Relaxed structures: Fm-3m Ca(100) on P4/nmm LaCuOS(102)

3 cells of Ca(100) on 1 of LaCuOS(102), with [011] along [010]; the film is strained by +0.9% and −1.6% in the plane and +0.3% along its normal. The learned potential PET-MAD placed the film on the substrate, for up to three pairs of terminations. DFT then relaxed up to 6 Å on each side of the interface, with the rest of the substrate held and the rest of the film rigid, and the same atoms of each slab alone.

The strained slab of Fm-3m Ca(100) alone (Ca15), relaxed in r2SCAN+rVV10:
15
Lattice="3.9645 0 0 0 11.5979 0 0 0 24" pbc="T T F"
Ca 3.143 3.401 6.532
Ca 3.143 7.267 6.532
Ca 3.143 11.133 6.532
Ca 1.159 1.473 9.229
Ca 1.159 5.339 9.229
Ca 1.159 9.205 9.229
Ca 3.144 3.41 11.999
Ca 3.144 7.276 11.999
Ca 3.144 11.142 11.999
Ca 1.159 1.473 14.771
Ca 1.159 5.339 14.771
Ca 1.159 9.205 14.771
Ca 3.142 3.401 17.468
Ca 3.142 7.268 17.468
Ca 3.142 11.133 17.468
